Relaxed surfaces of HfTiO4 (P-1)

Miller indices refer to the conventional cell with roughly a = 4.9 Å, b = 5.1 Å, c = 5.4 Å, alpha = 96.6°, beta = 93.7°, gamma = 93.2°. A slab's termination, or an adsorbate's site, needn't be the most stable one. Unless it was free, the lattice is the bulk crystal's, which may come from another functional.

A (-111) slab (6 Hf, 24 O and 6 Ti atoms), relaxed in r2SCAN:
36
Lattice="6.7394 0 0 2.7929 6.5309 0 0 0 23.0654" pbc="T T F"
O 5.014 2.17 7.471
O 2.23 1.709 7.768
O 7.223 3.973 7.811
O 3.459 4.747 8.152
Ti 4.1 1.081 8.537
Ti 1.956 3.44 8.567
Hf 5.3 3.907 8.574
O 5.695 5.987 8.625
Hf 1.007 0.302 8.756
O 5.69 0.268 9.25
O 7.618 2.156 9.73
O 3.847 2.529 9.685
O 8.536 4.306 10.365
O 5.652 3.96 10.607
O 3.878 6.201 10.727
O 3.888 0.393 11.251
Hf 8.54 6.08 11.325
Ti 7.423 3.001 11.358
Ti 5.364 5.626 11.728
O 6.109 1.705 11.838
Hf 4.249 2.546 11.76
O 2.171 2.428 12.359
O 7.133 4.668 12.479
O 4.251 4.322 12.724
O 8.939 6.096 13.403
O 5.164 6.475 13.353
O 4.306 1.828 13.838
Hf 2.25 1.793 14.328
Ti 5.897 1.015 14.55
O 7.097 2.641 14.463
Hf 7.492 4.72 14.511
Ti 4.093 5.185 14.52
O 2.594 3.88 14.938
O 1.025 0.387 15.319
O 5.569 4.656 15.273
O 7.776 6.459 15.617

A (-111) slab with OH added as an adsorbate (1 H, 6 Hf, 25 O and 6 Ti atoms, net moment 1 μB), relaxed in r2SCAN with the first 12 atoms held:
38
Lattice="6.7394 0 0 2.7929 6.5309 0 0 0 23.0654" pbc="T T F"
O 5.079 2.171 6.209
O 2.272 1.734 6.525
O 7.271 4.045 6.549
O 3.487 4.747 6.893
Ti 4.131 1.095 7.26
Ti 1.985 3.467 7.317
Hf 5.351 3.921 7.314
O 5.695 6.006 7.373
Hf 1.023 0.312 7.504
O 5.696 0.231 7.99
O 7.552 2.199 8.416
O 3.882 2.523 8.422
O 1.862 4.277 9.168
O 5.658 4.017 9.341
O 3.896 6.269 9.493
O 3.877 0.361 10.011
Ti 7.434 2.972 10.101
Hf 8.561 6.1 10.094
O 6.063 1.727 10.498
Hf 4.191 2.53 10.464
Ti 5.355 5.612 10.494
O 2.129 2.315 11.136
O 7.105 4.602 11.245
O 4.151 4.312 11.398
O 8.945 6.17 12.16
O 5.217 6.362 12.215
O 4.357 1.659 12.456
Hf 2.248 1.701 13.178
Ti 3.923 5.131 13.201
O 7.061 2.486 13.341
Hf 7.27 4.535 13.272
O 2.482 3.842 13.543
Ti 5.822 0.838 13.561
O 5.318 4.393 14.008
O 0.938 0.262 14.148
O 4.089 1.962 14.507
H 4.371 2.906 14.51
O 7.739 6.091 14.452

A (-111) slab with O added as an adsorbate (6 Hf, 25 O and 6 Ti atoms), relaxed in r2SCAN with the first 12 atoms held:
37
Lattice="6.7394 0 0 2.7929 6.5309 0 0 0 23.0654" pbc="T T F"
O 5.079 2.171 6.209
O 2.272 1.734 6.525
O 7.271 4.045 6.549
O 3.487 4.747 6.893
Ti 4.131 1.095 7.26
Ti 1.985 3.467 7.317
Hf 5.351 3.921 7.314
O 5.695 6.006 7.373
Hf 1.023 0.312 7.504
O 5.696 0.231 7.99
O 7.552 2.199 8.416
O 3.882 2.523 8.422
O 8.575 4.298 9.123
O 5.643 4.004 9.354
O 3.898 6.237 9.484
O 3.898 0.38 10.052
Ti 7.462 2.977 10.106
Hf 8.56 6.074 10.068
Hf 4.259 2.549 10.465
Ti 5.361 5.645 10.511
O 6.116 1.7 10.566
O 2.201 2.407 11.044
O 7.124 4.63 11.249
O 4.25 4.305 11.457
O 8.986 6.064 12.132
O 5.094 6.457 12.188
O 4.35 1.858 12.56
Ti 5.87 0.983 13.243
Hf 2.371 1.783 13.165
O 7.152 2.487 13.244
Hf 7.481 4.648 13.263
Ti 4.103 5.034 13.254
O 2.602 3.848 13.672
O 5.571 4.486 13.988
O 0.809 0.09 14.337
O 7.713 6.399 14.277
O 1.983 0.771 14.854

A (-111) slab with O added as an adsorbate (6 Hf, 25 O and 6 Ti atoms), relaxed in r2SCAN with the first 12 atoms held:
37
Lattice="6.7394 0 0 2.7929 6.5309 0 0 0 23.0654" pbc="T T F"
O 5.079 2.171 6.209
O 2.272 1.734 6.525
O 7.271 4.045 6.549
O 3.487 4.747 6.893
Ti 4.131 1.095 7.26
Ti 1.985 3.467 7.317
Hf 5.351 3.921 7.314
O 5.695 6.006 7.373
Hf 1.023 0.312 7.504
O 5.696 0.231 7.99
O 7.552 2.199 8.416
O 3.882 2.523 8.422
O 1.846 4.292 9.129
O 5.665 3.984 9.341
O 3.894 6.251 9.472
O 3.908 0.389 9.995
Ti 7.434 3.002 10.082
Hf 8.561 6.081 10.086
O 6.101 1.712 10.543
Hf 4.242 2.533 10.488
Ti 5.386 5.631 10.459
O 2.173 2.371 11.079
O 7.132 4.646 11.219
O 4.168 4.343 11.383
O 5.191 6.444 12.101
O 8.816 6.147 12.206
O 4.286 1.808 12.654
O 7.002 2.584 12.873
Hf 2.241 1.772 13.078
Ti 4.022 5.149 13.179
Hf 7.418 4.717 13.301
Ti 5.812 0.945 13.475
O 2.561 3.874 13.547
O 5.472 4.575 13.931
O 0.957 0.319 14.006
O 7.216 2.701 14.336
O 7.66 6.379 14.491

A (-111) slab with O added as an adsorbate (6 Hf, 25 O and 6 Ti atoms, net moment 2 μB), relaxed in r2SCAN with the first 12 atoms held:
37
Lattice="6.7394 0 0 2.7929 6.5309 0 0 0 23.0654" pbc="T T F"
O 5.079 2.171 6.209
O 2.272 1.734 6.525
O 7.271 4.045 6.549
O 3.487 4.747 6.893
Ti 4.131 1.095 7.26
Ti 1.985 3.467 7.317
Hf 5.351 3.921 7.314
O 5.695 6.006 7.373
Hf 1.023 0.312 7.504
O 5.696 0.231 7.99
O 7.552 2.199 8.416
O 3.882 2.523 8.422
O 1.853 4.286 9.142
O 5.662 3.99 9.349
O 3.899 6.261 9.48
O 3.894 0.386 9.996
Ti 7.43 2.994 10.08
Hf 8.564 6.095 10.089
O 6.1 1.701 10.534
Hf 4.242 2.531 10.492
Ti 5.375 5.63 10.472
O 2.173 2.353 11.065
O 7.133 4.655 11.197
O 4.184 4.34 11.414
O 5.222 6.419 12.147
O 8.906 6.112 12.194
O 4.298 1.863 12.586
O 7.099 2.614 12.982
Hf 2.245 1.767 13.052
Hf 7.443 4.714 13.229
Ti 4.042 5.135 13.222
Ti 5.782 1.017 13.429
O 2.543 3.863 13.671
O 5.494 4.517 13.953
O 1.018 0.376 14.06
O 7.592 6.403 14.374
O 6.571 2.041 15.006

A (-111) slab with O2H added as an adsorbate (1 H, 6 Hf, 26 O and 6 Ti atoms, net moment 1 μB), relaxed in r2SCAN with the first 12 atoms held:
39
Lattice="6.7394 0 0 2.7929 6.5309 0 0 0 23.0654" pbc="T T F"
O 5.079 2.171 6.209
O 2.272 1.734 6.525
O 7.271 4.045 6.549
O 3.487 4.747 6.893
Ti 4.131 1.095 7.26
Ti 1.985 3.467 7.317
Hf 5.351 3.921 7.314
O 5.695 6.006 7.373
Hf 1.023 0.312 7.504
O 5.696 0.231 7.99
O 7.552 2.199 8.416
O 3.882 2.523 8.422
O 1.847 4.301 9.128
O 5.663 3.974 9.344
O 3.894 6.239 9.472
O 3.912 0.394 10.016
Ti 7.449 3.003 10.075
Hf 8.57 6.092 10.128
Ti 5.378 5.632 10.447
Hf 4.267 2.543 10.478
O 6.121 1.702 10.553
O 2.198 2.409 11.068
O 7.149 4.665 11.189
O 4.236 4.324 11.439
O 5.146 6.477 12.069
O 8.885 6.126 12.246
O 4.327 1.788 12.625
Hf 2.271 1.781 13.044
O 7.114 2.639 13.099
Hf 7.494 4.685 13.207
Ti 4.062 5.202 13.233
Ti 5.915 1.164 13.448
O 2.599 3.849 13.642
O 5.557 4.658 13.935
O 1.049 0.416 14.069
O 7.779 6.275 14.486
O 5.586 2.041 15.257
H 4.732 0.123 15.38
O 4.88 1.487 16.191

A (-111) slab with O2H added as an adsorbate (1 H, 6 Hf, 26 O and 6 Ti atoms, net moment 1 μB), relaxed in r2SCAN with the first 12 atoms held:
39
Lattice="6.7394 0 0 2.7929 6.5309 0 0 0 23.0654" pbc="T T F"
O 5.079 2.171 6.209
O 2.272 1.734 6.525
O 7.271 4.045 6.549
O 3.487 4.747 6.893
Ti 4.131 1.095 7.26
Ti 1.985 3.467 7.317
Hf 5.351 3.921 7.314
O 5.695 6.006 7.373
Hf 1.023 0.312 7.504
O 5.696 0.231 7.99
O 7.552 2.199 8.416
O 3.882 2.523 8.422
O 1.854 4.285 9.145
O 5.664 3.995 9.345
O 3.895 6.264 9.481
O 3.885 0.38 9.993
Ti 7.424 2.991 10.08
Hf 8.556 6.098 10.072
O 6.097 1.712 10.543
Hf 4.225 2.523 10.509
Ti 5.364 5.621 10.471
O 2.149 2.366 11.107
O 7.114 4.638 11.209
O 4.179 4.34 11.412
O 5.209 6.426 12.149
O 8.9 6.13 12.164
O 4.309 1.814 12.557
Hf 2.243 1.748 13.09
O 7.108 2.593 13.224
Hf 7.415 4.672 13.229
Ti 4.02 5.17 13.22
Ti 5.823 0.991 13.415
O 2.558 3.898 13.669
O 5.474 4.557 13.996
O 0.971 0.342 14.089
O 7.694 6.33 14.391
O 5.009 2.305 15.196
O 3.69 2.102 15.278
H 3.376 2.798 15.885

A (-111) slab with O2H added as an adsorbate (1 H, 6 Hf, 26 O and 6 Ti atoms, net moment 1 μB), relaxed in r2SCAN with the first 12 atoms held:
39
Lattice="6.7394 0 0 2.7929 6.5309 0 0 0 23.0654" pbc="T T F"
O 5.079 2.171 6.209
O 2.272 1.734 6.525
O 7.271 4.045 6.549
O 3.487 4.747 6.893
Ti 4.131 1.095 7.26
Ti 1.985 3.467 7.317
Hf 5.351 3.921 7.314
O 5.695 6.006 7.373
Hf 1.023 0.312 7.504
O 5.696 0.231 7.99
O 7.552 2.199 8.416
O 3.882 2.523 8.422
O 1.851 4.288 9.138
O 5.663 3.988 9.348
O 3.896 6.258 9.479
O 3.89 0.387 9.996
Ti 7.425 2.996 10.077
Hf 8.558 6.097 10.075
O 6.102 1.703 10.543
Hf 4.242 2.527 10.503
Ti 5.369 5.626 10.47
O 2.171 2.363 11.068
O 7.131 4.656 11.197
O 4.198 4.335 11.425
O 5.203 6.43 12.137
O 8.906 6.12 12.179
O 4.307 1.836 12.598
Hf 2.22 1.771 13.044
O 7.101 2.611 13.106
Hf 7.445 4.686 13.221
Ti 4.045 5.168 13.232
Ti 5.833 1.005 13.413
O 2.564 3.866 13.675
O 5.505 4.578 13.997
O 0.984 0.368 14.077
O 7.675 6.365 14.396
O 5.471 2.202 15.329
O 6.527 2.672 15.98
H 6.136 3.24 16.67

A (-111) slab (6 Hf, 24 O and 6 Ti atoms), relaxed in r2SCAN with the first 12 atoms held:
36
Lattice="6.7394 0 0 2.7929 6.5309 0 0 0 23.0654" pbc="T T F"
O 5.079 2.171 6.209
O 2.272 1.734 6.525
O 7.271 4.045 6.549
O 3.487 4.747 6.893
Ti 4.131 1.095 7.26
Ti 1.985 3.467 7.317
Hf 5.351 3.921 7.314
O 5.695 6.006 7.373
Hf 1.023 0.312 7.504
O 5.696 0.231 7.99
O 7.552 2.199 8.416
O 3.882 2.523 8.422
O 1.854 4.283 9.141
O 5.667 3.988 9.347
O 3.897 6.263 9.479
O 3.894 0.386 9.989
Ti 7.416 2.999 10.079
Hf 8.557 6.093 10.052
Hf 4.232 2.535 10.51
Ti 5.373 5.629 10.483
O 6.102 1.711 10.575
O 2.153 2.365 11.085
O 7.121 4.64 11.216
O 4.197 4.344 11.424
O 8.907 6.104 12.141
O 5.237 6.429 12.147
O 4.301 1.865 12.574
Hf 2.234 1.785 13.06
O 7.095 2.622 13.191
Hf 7.439 4.708 13.249
Ti 4.065 5.161 13.246
Ti 5.866 1.002 13.303
O 2.563 3.881 13.671
O 0.986 0.364 14.038
O 5.519 4.584 14.015
O 7.711 6.457 14.354
